Relaxed point defects in Au2TeS (Cm)

Each is one defect in a periodic cell, named by the atoms that it adds and removes. Nearby atoms may have rearranged, and its site needn't be the most stable one. Unless it was free, the lattice is the bulk crystal's, which may come from another functional.

One S vacancy (Au24S11Te12), relaxed in r2SCAN+rVV10:
47
Lattice="5.7589 -5.6283 -6.3764 0 -11.2566 0 -5.1693 -22.5132 -12.1504" pbc="T T T"
Au -0.237 -30.004 -15.154
Au -0.237 -26.279 -15.154
Au -0.326 -33.77 -15.141
S 2.265 -24.394 -13.854
S 2.265 -20.633 -13.854
S -1.863 -30.029 -13.503
S -1.863 -26.254 -13.503
S -1.967 -22.513 -13.483
Au 3.128 -22.513 -12.532
Au -0.905 -28.142 -12.3
Au -1.067 -24.368 -12.183
Au -1.067 -20.659 -12.183
Te 0.136 -26.251 -10.776
Te 0.136 -18.775 -10.776
Te -4.221 -28.142 -10.578
Te -4.163 -24.363 -10.587
Te -4.163 -20.663 -10.587
Te -0.298 -22.513 -10.452
Au 2.356 -16.885 -9.291
Au 2.343 -20.626 -9.19
Au 2.343 -13.144 -9.19
Au -1.768 -26.348 -9.034
Au -1.768 -18.679 -9.034
Au -2.151 -22.513 -8.423
S 4.83 -18.755 -7.654
S 4.83 -15.015 -7.654
S 4.821 -11.257 -7.618
S 0.756 -20.64 -7.49
S 0.794 -16.885 -7.548
S 0.756 -13.13 -7.49
Au -2.497 -20.673 -6.37
Au 5.726 -16.885 -6.379
Au -2.497 -13.097 -6.37
Au 5.723 -13.144 -6.365
Au 5.723 -9.369 -6.365
Au 1.638 -18.757 -6.238
Au 1.638 -15.013 -6.238
Au 1.637 -11.257 -6.212
Te -1.575 -11.257 -4.773
Te -1.586 -18.777 -4.623
Te -1.586 -14.992 -4.623
Te 2.624 -13.142 -4.648
Te 2.624 -9.371 -4.648
Te 2.595 -5.628 -4.648
Au 0.638 -5.628 -2.954
Au 0.733 -13.148 -2.895
Au 0.733 -9.366 -2.895
